Relaxed structures: amorphous SiO2/HfO2 with an oxide layer of 50% Ba and 50% Eu

Each slab has the added oxide between SiO2 below and HfO2 above. Learned potentials melted, quenched and relaxed it. DFT then relaxed only its middle, for up to 12 steps.

A slab (Ba4Eu4Hf24O106Si24), relaxed in r2SCAN:
162
Lattice="10.5 0 0 0 10.5 0 0 0 29" pbc="T T F"
O 8.038 7.598 5.018
O 9.515 9.741 5.04
O 1.297 8.131 5.103
O 1.614 5.299 5.22
O 1.598 0.231 5.267
O 8.597 4.931 5.403
O 2.584 2.646 5.517
O 6.602 9.758 5.496
Si 8.099 9.102 5.647
Si 0.568 9.525 5.601
Si 1.216 6.733 5.944
O 4.185 0.449 5.978
O 0.085 3.268 6.015
Si 1.607 3.85 6.025
Si 8.619 6.443 5.981
Si 2.69 1.112 6.1
O 10.165 6.702 6.383
Si 9.147 3.828 6.479
O 7.977 2.748 6.645
Si 5.559 10.349 6.636
O 0.426 9.484 7.227
O 2.138 6.81 7.279
O 8.351 9.051 7.259
O 6.371 1.012 7.383
O 7.773 6.522 7.354
O 2.039 4.202 7.543
O 2.243 1.185 7.669
O 9.152 0.88 7.845
Si 7.746 1.691 7.84
O 5.19 9.317 7.868
O 9.245 4.48 7.987
Si 9.56 9.828 8.015
Si 2.451 5.575 8.291
Si 8.066 5.465 8.535
O 4.051 5.562 8.537
O 6.657 4.666 8.614
Si 1.614 1.538 9.138
O 0.64 2.77 9.208
Si 5.471 5.653 9.241
O 5.929 7.219 9.336
Si 5.583 8.819 9.345
O 7.449 1.94 9.449
O 9.533 9.154 9.495
O 1.698 5.69 9.713
O 0.797 0.294 9.848
O 6.808 9.772 9.847
O 8.618 6.182 9.875
O 2.862 1.675 10.204
O 4.339 9.015 10.358
Si 7.327 0.653 10.499
Si 10.151 10.029 10.743
O 5.376 5.079 10.751
O 2.034 7.931 11.02
O 8.847 0.578 11.079
Ba 9.901 3.17 11.114
Si 1.558 6.389 11.161
Si 8.857 6.469 11.495
Si 3.271 8.856 11.551
O 6.275 1.017 11.668
O 0.019 6.044 11.658
Si 2.665 1.427 11.798
O 7.872 5.149 11.979
Si 6.272 4.924 12.061
O 0.139 9.477 12.107
O 2.916 10.318 12.142
O 2.652 5.722 12.221
O 3.951 2.238 12.419
O 8.448 7.633 12.429
O 1.373 2.012 12.557
Si 5.496 1.946 12.713
O 6.247 3.415 12.677
O 3.938 7.972 12.78
O 5.363 5.736 13.166
Si 3.818 6.397 13.185
O 5.599 1.544 14.246
Ba 0.247 0.017 14.358
O 3.378 6.133 14.694
Ba 2.117 3.65 15.046
Eu 6.256 3.868 15.096
O 8.318 4.208 15.175
O 8.465 0.799 15.301
Ba 9.427 6.826 15.544
Eu 6.489 0.261 15.853
O 0.545 8.784 16.196
O 0.699 2.047 16.288
O 0.813 5.313 16.318
Eu 8.987 2.601 16.47
O 5.746 5.489 16.491
Eu 4.199 7.113 16.514
O 5.716 8.697 16.616
O 6.33 2.312 16.688
O 2.433 7.341 18.016
O 10.152 0.259 18.079
O 2.367 3.606 18.088
Hf 0.809 8.972 18.083
O 2.218 0.134 18.175
O 7.456 0.153 18.217
O 5.034 0.291 18.232
O 10.292 3.633 18.227
O 10.302 7.077 18.164
O 7.593 7.216 18.204
Hf 0.956 1.827 18.334
O 7.705 3.719 18.255
Hf 0.939 5.351 18.255
Hf 6.481 5.437 18.39
Hf 6.194 8.962 18.609
Hf 6.123 2.028 18.714
O 5.01 6.835 18.722
O 5.162 3.978 18.895
Hf 3.533 0.181 19.701
Hf 8.876 0.166 19.711
Hf 8.944 7.176 19.748
Hf 3.423 3.56 19.778
Hf 8.979 3.688 19.837
Hf 3.375 7.366 19.809
O 9.959 8.942 19.785
O 9.983 1.894 19.933
O 4.668 8.983 19.932
O 10.058 5.415 19.972
O 4.614 1.894 20.061
O 2.45 5.457 20.084
O 2.143 1.932 20.156
O 7.452 1.946 20.229
O 7.456 5.462 20.233
O 2.156 8.943 20.201
O 7.46 8.926 20.233
O 3.345 0.191 21.87
O 8.595 0.191 21.874
O 3.342 3.691 21.872
O 8.594 3.69 21.876
O 3.345 7.191 21.869
O 8.597 7.189 21.875
O 0.816 0.191 22.063
O 6.067 0.191 22.067
O 0.815 3.691 22.067
O 6.065 3.689 22.066
O 0.816 7.191 22.066
O 6.069 7.19 22.066
Hf 1.931 1.942 22.354
Hf 7.182 1.941 22.359
Hf 1.93 5.442 22.353
Hf 7.181 5.439 22.357
Hf 1.932 8.941 22.351
Hf 7.183 8.94 22.356
Hf 4.595 0.189 23.456
Hf 9.848 0.189 23.457
Hf 4.594 3.688 23.457
Hf 9.845 3.69 23.46
Hf 4.595 7.189 23.453
Hf 9.846 7.19 23.459
O 3.299 1.942 23.828
O 8.551 1.942 23.834
O 3.299 5.445 23.827
O 8.549 5.442 23.833
O 3.3 8.944 23.826
O 8.551 8.943 23.832
O 0.493 1.939 23.88
O 5.742 1.94 23.883
O 0.492 5.441 23.881
O 5.74 5.438 23.879
O 0.493 8.941 23.879
O 5.742 8.939 23.879

A slab (Ba4Eu4Hf24O106Si24), relaxed in r2SCAN:
162
Lattice="10.5 0 0 0 10.5 0 0 0 30" pbc="T T F"
O 3.55 8.438 5.441
O 6.117 7.909 5.502
O 0.806 8.001 5.635
O 8.722 7.001 5.673
O 2.307 5.9 5.882
O 5.354 0.035 6.1
O 6.654 5.325 6.143
Si 2.321 7.546 6.063
Si 4.986 8.916 6.127
Si 7.18 6.887 6.233
O 6.625 2.439 6.504
Si 10.06 7.42 6.539
Si 6.469 0.862 7.025
O 7.717 10.283 6.969
O 0.992 3.598 7.076
Si 6.401 3.985 7.086
Si 1.484 5.181 7.13
O 0.138 6.085 7.3
O 9.618 8.591 7.591
O 4.889 4.062 7.655
O 7.299 7.582 7.719
O 2.421 7.739 7.678
O 4.834 8.659 7.734
Si 8.091 9.01 7.956
O 7.447 4.266 8.285
Si 1.266 2.675 8.411
O 2.571 5.163 8.356
O 0.709 1.144 8.523
Si 3.432 8.661 8.528
O 2.777 10.134 8.52
O 6.251 1.048 8.649
O 2.889 2.609 8.602
Si 3.678 4.028 8.722
Si 1.531 0.111 9.455
O 7.893 9.034 9.582
O 0.88 3.39 9.801
Si 7.821 4.84 9.752
O 0.766 9.289 9.924
O 9.403 4.829 10.004
O 7.327 6.343 9.984
O 3.589 8.31 10.091
Si 6.128 0.923 10.241
O 4.175 4.338 10.219
Si 8.027 7.703 10.607
O 5.584 9.951 10.643
O 9.642 7.491 10.738
O 1.85 0.954 10.803
O 5.273 2.128 10.876
Si 10.384 3.926 10.905
O 7.558 1.144 10.993
O 7.301 3.851 10.969
Si 0.025 8.745 11.262
Si 4.315 9.123 11.295
Si 4.557 3.465 11.546
O 9.556 2.694 11.63
Si 7.933 2.539 11.742
O 9.674 9.898 11.987
O 0.55 4.743 12.106
O 7.481 7.776 12.098
O 3.682 10.367 12.142
Si 2.7 1.157 12.163
O 3.304 2.659 12.209
O 4.709 8.048 12.375
O 1.129 8.22 12.364
O 5.104 4.485 12.657
O 7.478 2.515 13.283
Ba 6.65 9.651 13.352
O 1.897 1.127 13.542
Eu 3.954 6.356 13.539
Eu 10.349 0.488 13.701
Si 0.716 4.924 13.736
Ba 7.745 5.625 13.659
O 0.06 6.428 14.031
Si 0.923 7.864 13.965
O 2.272 4.864 14.082
O 10.26 3.865 14.524
O 2.371 7.599 14.601
O 0.085 9.013 14.749
O 5.728 6.815 14.778
O 8.497 0.487 14.876
Hf 7.185 1.997 15.295
Ba 2.913 2.701 15.434
O 5.307 1.718 15.484
O 7.768 8.206 15.701
O 5.439 9.29 15.885
Si 6.16 7.832 15.98
O 7.849 3.64 16.125
O 0.535 1.715 16.435
Hf 9.953 3.332 16.555
Hf 8.676 9.795 16.623
O 3.208 0.597 17.015
O 7.296 0.794 16.996
O 0.811 4.554 17.132
Ba 1.636 7.6 17.232
Hf 5.164 0.372 17.257
O 5.916 7.091 17.377
O 10.425 9.851 17.585
Hf 1.501 0.684 18.097
O 9.104 2.887 18.354
O 8.069 9.075 18.394
O 5.231 2.002 18.582
Eu 6.934 3.708 18.6
O 3.031 5.817 18.585
O 2.345 2.648 18.695
O 7.774 5.837 18.797
O 5.23 9.551 18.77
O 2.237 9.449 18.905
Hf 1.496 4.614 19.04
Hf 6.851 7.653 19.048
O 0.258 6.348 19.185
O 0.378 0.97 19.788
O 5.218 4.256 19.911
Hf 3.915 2.541 20.023
Eu 9.63 9.521 20.01
Hf 3.801 9.246 20.149
Hf 9.223 5.71 20.225
Hf 9.519 2.336 20.28
Hf 4.105 5.905 20.266
O 5.339 7.479 20.283
O 0.106 4.074 20.387
O 3.32 0.683 20.64
O 8.064 3.953 20.643
O 8.305 7.58 20.647
O 8.324 0.714 20.659
O 2.806 4.225 20.707
O 2.834 7.558 20.756
O 4.107 2.38 22.333
O 9.356 2.377 22.331
O 4.108 5.869 22.331
O 9.356 5.874 22.331
O 4.11 9.369 22.327
O 9.362 9.371 22.331
O 1.577 2.372 22.522
O 6.827 2.374 22.525
O 1.578 5.871 22.522
O 6.829 5.872 22.528
O 1.582 9.372 22.529
O 6.833 9.37 22.52
Hf 2.694 0.624 22.812
Hf 7.945 0.624 22.808
Hf 2.697 4.123 22.814
Hf 7.946 4.123 22.814
Hf 2.697 7.621 22.809
Hf 7.949 7.621 22.813
Hf 0.108 2.372 23.916
Hf 5.359 2.372 23.918
Hf 0.11 5.871 23.917
Hf 5.359 5.87 23.919
Hf 0.109 9.371 23.918
Hf 5.362 9.37 23.911
O 1.253 0.624 24.341
O 4.062 0.625 24.283
O 6.504 0.619 24.332
O 9.31 0.626 24.284
O 1.257 4.12 24.339
O 4.064 4.129 24.292
O 6.508 4.119 24.343
O 9.314 4.129 24.289
O 1.259 7.62 24.339
O 4.066 7.622 24.282
O 6.509 7.624 24.34
O 9.316 7.624 24.288

A slab (Ba4Eu4Hf24O106Si24), relaxed in r2SCAN:
162
Lattice="10.5 0 0 0 10.5 0 0 0 29" pbc="T T F"
O 10.174 3.996 5.088
O 0.719 6.55 5.156
O 10.313 9.225 5.249
O 7.575 3.194 5.39
O 9.475 1.37 5.48
O 2.319 4.42 5.467
O 6.128 1.006 5.566
O 4.923 3.544 5.741
Si 0.816 5 5.721
Si 9.132 2.937 5.797
Si 0.765 8.012 5.86
O 2.261 8.677 5.92
O 4.152 6.164 6.009
Si 10.264 0.127 6.133
Si 6.217 2.586 6.067
O 5.412 8.695 6.143
Si 3.755 4.588 6.24
O 3.888 0.28 6.32
O 1.303 0.606 6.349
Si 5.433 10.312 6.461
Si 2.505 10.096 6.722
Si 4.936 7.294 6.886
O 0.504 5.069 7.319
O 6.242 6.45 7.333
O 9.269 3.171 7.401
O 0.287 7.834 7.404
O 9.679 10.195 7.596
O 6.409 2.52 7.693
O 3.454 4.271 7.803
O 8.171 8.088 7.754
O 6.099 10.469 7.943
Si 9.75 4.507 8.186
O 4.032 7.667 8.19
Si 9.619 8.668 8.154
O 8.523 5.543 8.312
Si 7.463 6.754 8.325
O 2.544 9.824 8.314
Si 6.594 1.3 8.754
Si 3.421 8.774 9.198
O 8.08 0.979 9.316
Si 3.085 4.226 9.418
O 1.898 3.131 9.721
O 10.029 4.147 9.709
O 9.799 8.701 9.743
O 2.586 5.695 9.824
O 6.821 6.781 9.793
O 5.72 1.738 10.028
O 4.47 9.648 10.083
O 2.392 8.168 10.28
O 10.36 1.701 10.505
Si 0.503 3.218 10.591
O 4.17 3.947 10.594
Si 8.863 1.101 10.736
O 0.345 6.574 10.666
Si 1.93 6.706 10.882
Si 9.946 7.829 11.112
Si 7.037 7.194 11.341
O 6.596 8.736 11.376
Si 6.226 1.816 11.572
O 7.844 2.101 11.597
Si 5.226 9.513 11.566
O 8.956 10.3 11.635
O 8.607 7.151 11.673
Ba 2.213 0.205 11.8
O 0.51 3.713 12.106
O 5.618 0.456 12.188
Si 4.108 3.614 12.222
O 5.64 3.017 12.437
O 6.322 6.293 12.422
O 0.181 8.557 12.379
O 2.221 6.666 12.459
O 4.182 8.812 12.513
O 2.963 2.526 12.58
Ba 8.219 4.396 13.299
O 4.053 4.768 13.31
O 0.378 1.144 13.427
Hf 9.64 10.179 13.536
Eu 4.483 6.836 13.584
Hf 1.234 3.013 14.004
Hf 0.989 7.398 14.123
O 9.95 6.172 14.423
O 8.093 0.069 14.585
O 2.902 7.804 14.751
O 0.396 9.188 14.776
O 10.043 3.482 14.966
O 1.797 4.675 15.095
O 2.237 1.883 15.326
O 6.9 3.857 15.449
Ba 4.232 3.469 15.895
Hf 0.081 5.141 16.02
Eu 1.306 0.202 16.271
O 1.021 6.996 16.266
O 5.819 0.071 16.443
O 4.918 6.791 16.41
Hf 7.822 0.292 16.523
Hf 2.966 7.317 16.631
O 9.8 0.903 16.808
Si 7.401 3.821 16.954
O 8.774 4.74 17.209
O 3.006 9.166 17.354
O 8.266 9.125 17.456
O 7.665 2.279 17.551
O 3.173 5.421 17.578
O 4.34 1.764 18.048
O 6.202 4.337 18.001
Hf 4.811 10.159 18.076
Hf 5.327 6.361 18.383
O 1.378 0.706 18.492
O 0.454 5.736 18.642
O 5.611 8.377 18.636
O 7.257 6.598 18.81
Eu 9.916 1.814 18.857
O 6.523 0.209 19.114
O 1.339 3.277 19.078
Hf 8.959 5.539 19.156
Hf 2.79 1.844 19.345
Hf 2.29 5.06 19.311
Ba 0.909 8.758 19.329
Hf 7.599 8.81 19.252
Eu 6.258 2.369 19.461
O 3.74 6.707 19.696
O 8.834 3.66 19.83
O 9.154 10.432 19.83
O 3.739 0.12 19.884
O 3.827 3.637 19.872
O 9.217 7.412 19.9
O 2.421 1.881 21.462
O 7.672 1.883 21.467
O 2.412 5.367 21.465
O 7.662 5.367 21.467
O 2.419 8.871 21.464
O 7.671 8.871 21.465
O 4.946 1.876 21.66
O 10.195 1.873 21.657
O 4.938 5.375 21.666
O 10.189 5.369 21.661
O 4.941 8.872 21.661
O 10.195 8.868 21.654
Hf 3.831 0.126 21.949
Hf 9.082 0.12 21.947
Hf 9.077 7.119 21.95
Hf 3.825 3.624 21.952
Hf 9.072 3.62 21.953
Hf 3.825 7.122 21.953
Hf 1.163 1.872 23.045
Hf 6.414 1.875 23.049
Hf 1.158 5.368 23.049
Hf 1.161 8.868 23.045
Hf 6.412 8.872 23.047
Hf 6.409 5.373 23.053
O 2.453 0.124 23.413
O 7.705 0.125 23.414
O 2.449 3.621 23.423
O 7.699 3.624 23.428
O 2.45 7.12 23.42
O 7.702 7.12 23.418
O 0.014 0.118 23.472
O 5.265 0.124 23.475
O 0.007 3.619 23.479
O 5.258 3.624 23.481
O 0.01 7.121 23.477
O 5.26 7.127 23.482

A slab (Ba4Eu4Hf24O106Si24), relaxed in r2SCAN:
162
Lattice="10.5 0 0 0 10.5 0 0 0 30" pbc="T T F"
O 3.506 0.895 5.365
O 6.03 0.002 5.492
O 0.724 1.404 5.516
O 8.492 1.073 5.593
O 3.828 8.836 5.804
Si 4.524 10.298 6.028
Si 2.151 1.126 6.248
Si 7.138 0.727 6.438
Si 9.848 1.529 6.373
O 7.426 4.479 6.421
O 1.508 7.546 6.366
O 4.62 3.964 6.477
O 1.972 4.996 6.574
O 9.909 5.659 6.656
O 9.697 3.078 6.779
Si 2.565 8.672 6.848
O 6.497 2.115 7.009
Si 0.924 6.165 7.04
O 1.912 10.171 6.97
O 2.488 2.455 7.144
Si 6.124 3.7 7.08
Si 3.104 3.962 7.145
Si 8.919 4.444 7.127
O 7.571 10.186 7.622
O 4.598 0.019 7.666
O 9.974 0.565 7.686
O 3.237 8.404 8.323
Si 8.942 10.105 8.504
O 6.092 4.233 8.624
O 3.309 4.565 8.61
O 0.801 6.593 8.609
O 8.658 4.427 8.746
O 9.435 8.549 8.738
Si 4.135 9.627 8.951
Si 7.305 4.702 9.599
Si 0.047 7.71 9.618
O 5.271 8.812 9.753
O 7.128 6.303 9.873
O 3.549 0.238 9.972
O 8.794 0.197 9.968
Ba 4.406 6.079 10.195
O 1.16 8.459 10.429
Ba 1.694 3.588 10.562
O 9.519 6.943 10.674
O 5.33 2.185 10.861
O 7.054 4.043 11.038
Si 7.955 7.121 11.069
O 7.306 8.601 11.23
Si 9.217 0.92 11.331
Si 4.243 1.005 11.262
O 0.11 1.704 11.257
Si 5.689 8.901 11.374
O 7.908 1.769 11.675
Si 6.594 2.651 11.778
O 3.034 1.813 11.938
O 5.315 10.403 11.875
O 4.873 7.763 12.118
O 2.987 5.021 12.371
O 7.643 6.336 12.422
Ba 2.206 7.71 12.585
O 9.375 10.407 12.643
Eu 1.3 1.087 13.187
O 2.91 9.994 13.261
O 6.195 2.712 13.352
O 9.25 4.91 13.86
Si 8.392 6.273 13.858
O 9.395 7.599 13.885
Si 8.889 0.491 14.127
O 9.553 1.95 14.131
O 1.444 3.101 14.08
Hf 2.884 4.45 14.282
O 7.306 0.515 14.419
O 4.659 0.998 14.614
Si 6.126 1.677 14.665
Si 3.563 10.282 14.731
O 3.253 6.451 14.9
O 7.324 6.528 15.032
Hf 10.175 3.682 15.126
O 1.109 7.978 15.093
O 9.786 9.973 15.111
Si 9.994 8.318 15.216
O 2.14 0.344 15.411
O 1.202 5.248 15.408
O 4.216 9.058 15.48
O 4.148 3.848 15.636
Eu 5.315 7.219 15.747
Si 1.889 6.697 15.793
O 6.421 2.385 16.08
O 10.341 2.074 16.567
O 9.116 4.483 16.579
O 9.482 7.804 16.607
Hf 1.006 0.568 17.01
O 5.925 5.458 17.097
Hf 5.34 3.681 17.255
O 2.205 7.016 17.303
Eu 8.087 6.329 17.383
O 2.338 1.669 17.733
O 6.288 7.98 17.722
Eu 9.224 3.022 18.29
O 0.866 9.612 18.485
O 6.985 3.457 18.813
O 3.945 4.031 18.791
O 3.715 9.206 18.891
O 0.718 3.686 19.022
Hf 1.988 7.95 19.057
O 9.586 1.063 19.349
O 8.884 5.493 19.346
Hf 2.525 2.614 19.409
Hf 5.27 7.943 19.378
O 3.595 6.823 19.726
O 4.316 1.521 19.785
O 0.78 6.715 19.928
O 5.992 6.205 20.176
Ba 7.137 0.845 20.333
Hf 7.313 4.691 20.421
Hf 0.203 4.971 20.435
Hf 0.163 10.298 20.41
Hf 4.096 5.081 20.515
Hf 3.589 10.405 20.532
O 1.862 1.117 20.563
O 1.968 9.053 20.92
O 5.447 9.267 20.875
O 9.046 3.71 21.017
O 2.247 4.122 20.952
O 9.142 9.264 21.006
O 5.57 3.794 21.059
O 0.323 5.091 22.612
O 3.808 5.091 22.612
O 7.313 5.09 22.608
O 0.322 10.342 22.615
O 3.817 10.34 22.619
O 7.321 10.341 22.621
O 0.323 2.564 22.814
O 3.82 2.564 22.812
O 7.324 2.565 22.809
O 0.316 7.816 22.807
O 3.816 7.815 22.813
O 7.317 7.815 22.804
Hf 2.071 3.682 23.1
Hf 5.57 3.681 23.093
Hf 9.074 3.679 23.096
Hf 2.066 8.932 23.1
Hf 5.568 8.932 23.103
Hf 9.068 8.932 23.099
Hf 0.322 1.093 24.203
Hf 3.821 1.095 24.203
Hf 7.323 1.098 24.203
Hf 0.316 6.346 24.197
Hf 3.814 6.343 24.197
Hf 7.315 6.345 24.192
O 2.073 2.244 24.63
O 5.574 2.244 24.623
O 9.072 2.245 24.63
O 2.067 5.052 24.574
O 5.563 5.051 24.562
O 9.067 5.054 24.563
O 2.063 7.495 24.627
O 5.568 7.492 24.625
O 9.064 7.494 24.624
O 2.069 10.301 24.575
O 5.571 10.302 24.576
O 9.075 10.302 24.573

A slab (Ba4Eu4Hf24O106Si24), relaxed in r2SCAN:
162
Lattice="10.5 0 0 0 10.5 0 0 0 29" pbc="T T F"
O 4.682 3.587 5.002
O 3.889 1.062 5.086
O 7.399 4.626 5.114
O 5.248 6.187 5.079
O 4.439 8.883 5.176
O 2.062 2.992 5.439
O 0.279 1.008 5.518
Si 5.783 4.693 5.497
Si 3.622 2.554 5.725
O 9.86 3.636 5.69
O 9.553 6.292 5.848
O 8.658 9.953 5.775
Si 5.192 7.603 5.874
Si 4.602 10.347 5.883
Si 0.587 2.57 6.01
Si 8.778 4.847 6.014
O 6.201 0.14 6.051
O 6.732 8.081 6.151
O 0.325 8.695 6.285
Si 10.162 10.208 6.316
Si 7.301 9.563 6.553
Si 10.303 7.266 6.939
O 5.727 4.439 7.09
O 4.367 7.405 7.244
O 3.867 2.398 7.344
O 4.069 10.345 7.428
O 0.714 2.523 7.626
O 8.222 4.952 7.561
O 1.017 6.368 7.555
O 10.142 0.188 7.87
Si 6.739 4.906 8.247
O 9.318 7.638 8.183
O 7.586 9.566 8.156
Si 4.22 1.172 8.37
Si 10.347 1.604 8.637
Si 4.479 6.776 8.717
O 8.932 2.319 8.886
O 3.213 5.823 8.942
O 5.941 6.105 8.915
O 5.687 1.216 9.039
Si 1.588 6.001 9.058
Si 8.467 8.63 9.145
O 6.812 3.785 9.412
O 3.204 1.331 9.606
O 1.012 4.617 9.727
O 4.644 7.936 9.872
O 0.549 1.293 10.037
O 7.357 7.874 10.046
Si 8.1 3.01 10.088
O 1.326 7.185 10.134
O 9.341 9.428 10.257
Si 6.015 1.033 10.624
Si 5.958 8.366 10.729
O 7.415 1.757 10.952
O 5.965 9.967 10.967
Si 3.322 1.965 11.103
O 8.771 4.03 11.072
O 2.846 3.523 11.222
Si 1.307 4.174 11.289
O 4.882 1.821 11.528
Si 0.725 1.362 11.633
Si 1.343 7.169 11.796
Si 9.586 9.313 11.867
O 2.289 1.069 11.993
O 0.488 2.936 12.015
O 1.191 5.53 12.167
O 6.041 7.65 12.191
O 10.482 8.019 12.194
O 10.286 0.245 12.347
Ba 6.888 4.795 12.403
O 2.575 7.761 12.558
O 8.215 9.241 12.725
Si 7.154 8.156 13.395
O 7.92 6.791 13.74
Ba 4.097 6.729 14.23
O 6.247 8.843 14.491
O 7.343 3.891 14.728
Ba 8.492 1.53 14.992
O 3.563 4.451 15.387
Eu 8.493 5.614 15.62
Ba 1.556 9.599 15.919
O 0.134 2.001 16.236
Eu 1.526 4.022 16.256
Eu 5.502 4.03 16.288
O 0.102 5.814 16.291
O 3.497 7.877 16.261
Eu 5.235 9.733 16.342
O 3.503 0.582 16.447
O 6.628 1.069 16.403
O 6.576 6.116 16.395
O 1.867 2.744 18.044
O 5.113 2.684 18.026
O 8.566 2.665 18
O 8.688 7.806 17.964
O 1.505 7.938 18.005
O 5.347 8.014 18.034
O 8.771 0.155 18.087
O 8.604 5.327 18.076
O 1.9 5.381 18.09
O 4.956 5.382 18.142
Hf 3.418 6.93 18.108
O 1.538 0.18 18.189
Hf 10.381 1.546 18.261
Hf 10.415 6.633 18.34
O 5.209 0.147 18.401
Hf 3.406 1.343 18.397
Hf 6.965 1.413 18.416
Hf 6.931 6.681 18.399
Hf 8.627 4.005 19.615
Hf 8.72 9.29 19.619
O 10.442 2.973 19.692
Hf 1.8 4.081 19.693
Hf 5.084 4.051 19.702
O 3.414 8.182 19.672
Hf 1.579 9.295 19.676
O 6.872 2.929 19.838
Hf 5.238 9.209 19.757
O 3.448 2.861 19.932
O 6.997 8.146 19.887
O 10.382 8.13 19.855
O 10.454 5.451 20.011
O 3.34 0.156 20.098
O 7.019 0.167 20.102
O 10.402 0.184 20.11
O 6.883 5.443 20.052
O 3.409 5.428 20.165
O 1.669 4.269 21.766
O 5.168 4.269 21.765
O 8.663 4.271 21.768
O 1.679 9.519 21.762
O 5.18 9.519 21.766
O 8.674 9.521 21.762
O 1.671 1.548 21.956
O 5.173 1.547 21.962
O 8.672 1.551 21.959
O 1.673 6.798 21.96
O 5.175 6.798 21.962
O 8.674 6.799 21.961
Hf 3.422 0.434 22.245
Hf 6.923 0.434 22.249
Hf 10.421 0.436 22.241
Hf 3.423 5.685 22.246
Hf 6.922 5.684 22.25
Hf 10.422 5.685 22.248
Hf 1.669 3.02 23.349
Hf 1.676 8.273 23.348
Hf 8.676 8.272 23.349
Hf 5.169 3.022 23.351
Hf 8.669 3.021 23.352
Hf 5.177 8.272 23.352
O 3.418 4.319 23.723
O 6.912 4.316 23.726
O 10.414 4.316 23.722
O 3.427 9.57 23.723
O 6.928 9.568 23.725
O 10.425 9.568 23.715
O 3.417 1.877 23.771
O 6.921 1.874 23.776
O 10.421 1.873 23.773
O 3.424 7.128 23.771
O 6.926 7.124 23.777
O 10.426 7.126 23.776

A slab (Ba4Eu4Hf24O106Si24), relaxed in r2SCAN:
162
Lattice="10.5 0 0 0 10.5 0 0 0 30" pbc="T T F"
O 6.337 0.711 5.531
O 6.951 3.549 5.461
O 4.456 2.57 5.832
O 8.089 6.135 5.787
O 9.718 8.455 5.843
Si 6.037 2.273 5.972
O 7.079 8.586 6.013
O 1.895 8.942 5.995
O 0.237 0.528 6.138
Si 7.242 4.876 6.433
Si 8.378 7.651 6.378
Si 0.393 9.435 6.437
O 2.039 2.406 6.468
O 3.613 6.975 6.522
O 4.548 9.423 6.502
Si 6.135 9.835 6.452
O 5.799 5.492 6.827
Si 3.227 8.515 6.85
Si 0.662 1.818 7.044
O 9.952 2.892 6.959
Si 3.451 2.865 7.087
O 3.433 4.455 7.369
Si 4.321 5.8 7.393
O 6.229 2.314 7.57
O 8.01 4.345 7.778
O 6.647 10.227 7.949
O 8.595 7.397 7.966
O 0.296 9.447 8.05
Si 8.977 3.139 8.242
O 2.76 8.645 8.424
O 3.767 2.085 8.504
Si 6.831 1.205 8.57
O 0.946 1.65 8.655
O 8.358 1.677 8.673
O 4.397 6.359 8.889
Si 1.286 8.733 9.111
O 0.512 7.299 9.288
Si 9.332 7.561 9.425
O 9.303 3.82 9.678
O 5.856 1.326 9.916
Si 4.325 1.974 10
O 6.707 5.118 10
Si 5.591 6.357 10.028
O 6.233 7.799 10.006
Si 1.484 0.967 10.123
O 8.998 8.899 10.207
O 1.38 9.809 10.312
O 8.979 6.326 10.428
Si 8.283 4.868 10.475
O 3.074 1.093 10.574
O 4.338 3.379 10.828
O 0.64 1.59 11.344
O 4.727 6.193 11.443
Eu 7.245 8.9 11.593
O 8.374 4.328 11.979
Ba 3.23 8.319 12.423
Si 4.45 3.513 12.457
O 6.985 6.832 12.648
O 5.373 9.9 12.585
O 4.977 2.037 12.834
Si 5.593 6.092 12.871
Si 0.533 1.64 12.978
O 5.71 4.421 13.026
O 3.096 4.04 13.149
O 9.517 1.244 13.424
O 0.639 3.215 13.432
O 8.52 9.016 13.391
Eu 7.94 2.983 13.546
Si 5.404 0.648 13.586
O 1.726 0.705 13.633
Ba 9.351 6.625 13.604
O 4.666 6.734 13.986
O 6.886 0.986 14.188
Si 1.812 4.101 14.214
O 1.264 5.579 14.579
O 4.268 0.55 14.754
O 2.688 8.963 14.77
Si 2.664 0.051 14.878
Hf 8.666 10.262 14.87
O 8.266 4.534 15.03
O 2.227 3.226 15.503
O 9.807 8.848 15.817
O 9.862 0.966 16.12
O 2.29 0.733 16.269
Ba 4.582 7.283 16.436
O 7.485 10.028 16.534
O 10.332 3.925 16.596
Si 8.775 4.413 16.568
Hf 0.909 2.148 16.777
Ba 4.378 2.497 16.854
Eu 0.803 6.265 16.899
O 8.891 5.94 17.212
O 7.848 3.329 17.336
O 2.867 5.624 17.476
Hf 9.795 9.835 17.574
O 0.654 0.709 18.301
O 2.065 2.852 18.311
O 6.245 5.777 18.349
O 0.555 8.311 18.279
O 5.283 8.792 18.415
Hf 6.848 10.042 18.439
O 6.109 1.485 18.565
O 8.35 8.604 18.668
O 8.58 0.646 18.8
O 0.729 5.259 18.904
Hf 7.969 6.645 18.982
Hf 8.027 2.547 19.145
Hf 2.684 4.703 19.241
O 4.422 3.519 19.498
O 8.253 4.67 19.678
O 9.9 2.727 19.842
O 3.337 0.964 19.923
Hf 1.368 1.53 19.937
Hf 5.759 4.982 20.117
O 4.059 6.025 20.057
Hf 5.111 1.564 20.333
Hf 0.411 8.229 20.281
Hf 10.158 4.693 20.405
O 9.508 6.751 20.367
Eu 4.572 8.198 20.38
O 6.192 10.297 20.585
O 6.661 3.059 20.724
O 6.624 6.821 20.711
O 1.618 3.511 20.788
O 1.742 6.967 20.788
O 1.206 10.119 20.758
O 0.208 1.514 22.398
O 5.457 1.515 22.404
O 0.208 5.015 22.399
O 5.458 5.014 22.405
O 0.209 8.514 22.4
O 5.459 8.514 22.404
O 2.736 1.51 22.6
O 7.984 1.51 22.6
O 2.736 5.01 22.598
O 7.984 5.011 22.599
O 2.737 8.51 22.596
O 7.986 8.509 22.6
Hf 1.623 3.26 22.883
Hf 6.872 3.26 22.888
Hf 1.623 6.76 22.882
Hf 6.872 6.76 22.888
Hf 1.624 10.26 22.883
Hf 6.873 10.259 22.889
Hf 4.209 1.508 23.989
Hf 9.461 1.509 23.984
Hf 4.208 5.009 23.988
Hf 9.46 5.009 23.985
Hf 4.208 8.508 23.987
Hf 9.461 8.508 23.986
O 0.255 3.261 24.355
O 3.063 3.26 24.411
O 5.504 3.261 24.363
O 8.315 3.26 24.411
O 0.256 6.762 24.357
O 3.063 6.759 24.41
O 5.504 6.762 24.362
O 8.315 6.759 24.413
O 0.255 10.263 24.356
O 3.064 10.259 24.411
O 5.504 10.261 24.361
O 8.316 10.259 24.412
